Relaxed point defects in Mg2CuIn8 (P4/mmm)

Each is one defect in a periodic cell, named by the atoms that it adds and removes. Nearby atoms may have rearranged, and its site needn't be the most stable one. Unless it was free, the lattice is the bulk crystal's, which may come from another functional.

One Mg vacancy (Cu5In40Mg9), relaxed in r2SCAN:
54
Lattice="-4.5181 0 -12.6054 13.5542 -4.5181 12.6054 -18.0723 -4.5181 -12.6054" pbc="T T T"
Mg -18.086 -4.54 -21.233
In -15.798 -4.52 -18.916
Mg -18.067 -4.524 -16.602
Mg -13.539 -4.55 -16.615
In -11.272 -2.256 -16.5
In -13.522 -6.784 -14.202
In -15.827 -4.51 -14.171
In -11.305 -4.506 -14.2
In -9.015 -2.265 -14.194
Cu -13.578 -4.513 -12.593
Cu -9.042 -4.533 -12.594
In -9.062 -6.787 -10.97
In -15.843 -4.526 -10.962
In -11.303 -4.523 -11.017
In -6.78 -4.532 -11.028
In -9.075 -2.261 -11.006
In -4.553 -2.245 -10.972
In -11.278 -6.789 -8.734
In -6.825 -6.807 -8.741
In -6.772 -2.249 -8.739
In -2.33 -2.225 -8.731
Mg -9.032 -4.514 -8.63
Mg -4.555 -4.526 -8.631
In -9.028 -6.803 -6.382
In -4.523 -2.234 -6.382
In -2.297 -0.003 -6.381
In -4.515 -6.789 -6.307
In -6.773 -4.527 -6.29
In -2.249 -4.518 -6.317
In -9.019 -2.259 -6.323
In 0.006 -2.258 -6.289
Mg -4.496 -4.5 -4.011
Mg 0.043 -4.516 -4.012
In -6.744 -6.793 -3.881
In -2.238 -6.79 -3.883
In -2.229 -2.25 -3.875
In 2.286 -2.252 -3.885
In -4.5 -6.784 -1.576
In 0.026 -6.775 -1.6
In -2.265 -4.509 -1.611
In 2.266 -4.501 -1.597
In 6.768 -4.522 -1.568
In 0.038 -2.251 -1.579
Cu -0.004 -4.503 -0.003
Cu 4.523 -4.517 0.019
Cu 9.024 -4.517 0.045
In -0.026 -6.765 1.594
In 2.253 -4.52 1.588
In 6.798 -4.526 1.65
In 4.479 -2.251 1.593
In 2.237 -6.774 3.88
Mg 4.498 -4.488 3.966
In 6.827 -4.511 6.193
Mg 9.054 -4.514 8.567

One Cu vacancy (Cu4In40Mg10), relaxed in r2SCAN:
54
Lattice="-4.5181 0 -12.6054 13.5542 -4.5181 12.6054 -18.0723 -4.5181 -12.6054" pbc="T T T"
Mg -18.112 -4.505 -21.243
In -15.821 -4.519 -18.901
Mg -13.552 -4.515 -16.572
Mg -18.051 -4.523 -16.547
In -11.269 -2.266 -16.472
In -13.523 -6.779 -14.205
In -15.875 -4.523 -14.151
In -11.293 -4.516 -14.193
In -8.999 -2.262 -14.198
Cu -13.573 -4.523 -12.599
Cu -9.032 -4.529 -12.603
In -9.065 -6.824 -11.051
In -15.876 -4.527 -11.053
In -4.554 -2.207 -11.051
In -11.292 -4.53 -11.013
In -6.782 -4.522 -11.005
In -9.06 -2.249 -11.015
In -11.336 -6.768 -8.721
In -6.796 -6.759 -8.726
In -6.818 -2.261 -8.73
In -2.28 -2.263 -8.727
Mg -9.074 -4.538 -8.63
Mg -4.538 -4.493 -8.632
In -9.03 -6.789 -6.307
In -4.509 -6.779 -6.295
In -6.785 -4.517 -6.3
In -2.251 -4.519 -6.305
In -9.036 -2.259 -6.303
In -4.527 -2.257 -6.31
In -0.006 -2.248 -6.299
In -2.259 0 -6.303
Mg -4.498 -4.543 -3.973
Mg 0.038 -4.499 -3.975
In -6.756 -6.774 -3.878
In -2.218 -6.775 -3.876
In -2.24 -2.278 -3.879
In 2.3 -2.268 -3.884
In -4.482 -6.83 -1.555
In 0.023 -6.787 -1.59
In -2.255 -4.514 -1.601
In 2.255 -4.506 -1.593
In 6.84 -4.509 -1.553
In 0.029 -2.213 -1.554
Cu -0.004 -4.507 -0.003
Cu 4.537 -4.513 -0.007
In 6.839 -4.513 1.546
In -0.037 -6.774 1.593
In 2.256 -4.52 1.587
In 4.486 -2.257 1.6
In 2.233 -6.77 3.867
Mg 9.015 -4.513 3.942
Mg 4.515 -4.521 3.967
In 6.785 -4.517 6.296
Mg 9.076 -4.531 8.637

One In vacancy (Cu5In39Mg10), relaxed in r2SCAN:
54
Lattice="-4.5181 0 -12.6054 13.5542 -4.5181 12.6054 -18.0723 -4.5181 -12.6054" pbc="T T T"
Mg -18.095 -4.526 -21.216
In -15.651 -4.641 -18.904
Mg -18.049 -4.51 -16.601
Mg -13.515 -4.52 -16.612
In -11.292 -2.25 -16.483
In -13.535 -6.773 -14.189
In -15.822 -4.494 -14.208
In -11.303 -4.516 -14.208
In -9.015 -2.267 -14.203
Cu -13.557 -4.522 -12.592
Cu -9.037 -4.519 -12.604
In -9.055 -6.781 -11.022
In -15.804 -4.542 -11.002
In -11.295 -4.522 -11.004
In -6.771 -4.53 -11.009
In -9.057 -2.252 -11.007
In -4.533 -2.261 -11.032
In -11.241 -6.758 -8.662
In -6.874 -6.814 -8.654
In -6.78 -2.268 -8.727
In -2.31 -2.262 -8.692
Mg -4.563 -4.56 -8.578
Mg -9.021 -4.535 -8.592
In -6.94 -8.913 -6.307
In -4.417 -6.892 -6.316
In -6.876 -4.715 -6.309
In -2.259 -4.518 -6.303
In -4.621 -2.29 -6.313
In -8.933 -2.228 -6.292
In -0.101 -2.144 -6.29
Mg -4.547 -4.548 -4.027
Mg 0.045 -4.476 -4.027
In 2.356 -2.222 -3.952
In -6.831 -6.796 -3.943
In -2.208 -6.774 -3.913
In -2.283 -2.244 -3.91
In -4.526 -6.765 -1.642
In 0.015 -6.775 -1.574
In -2.267 -4.506 -1.625
In 2.253 -4.506 -1.597
In 6.777 -4.514 -1.601
In 0.058 -2.263 -1.646
Cu -4.515 -9.032 -0.013
Cu 0 -4.518 0
Cu 4.519 -4.518 -0.001
In -0.058 -6.773 1.646
In 2.267 -4.53 1.625
In 6.785 -4.52 1.603
In 4.526 -2.271 1.642
In 2.283 -6.792 3.91
Mg 4.547 -4.488 4.027
Mg 8.997 -4.516 4.007
In 6.876 -4.321 6.309
Mg 9.021 -4.501 8.592
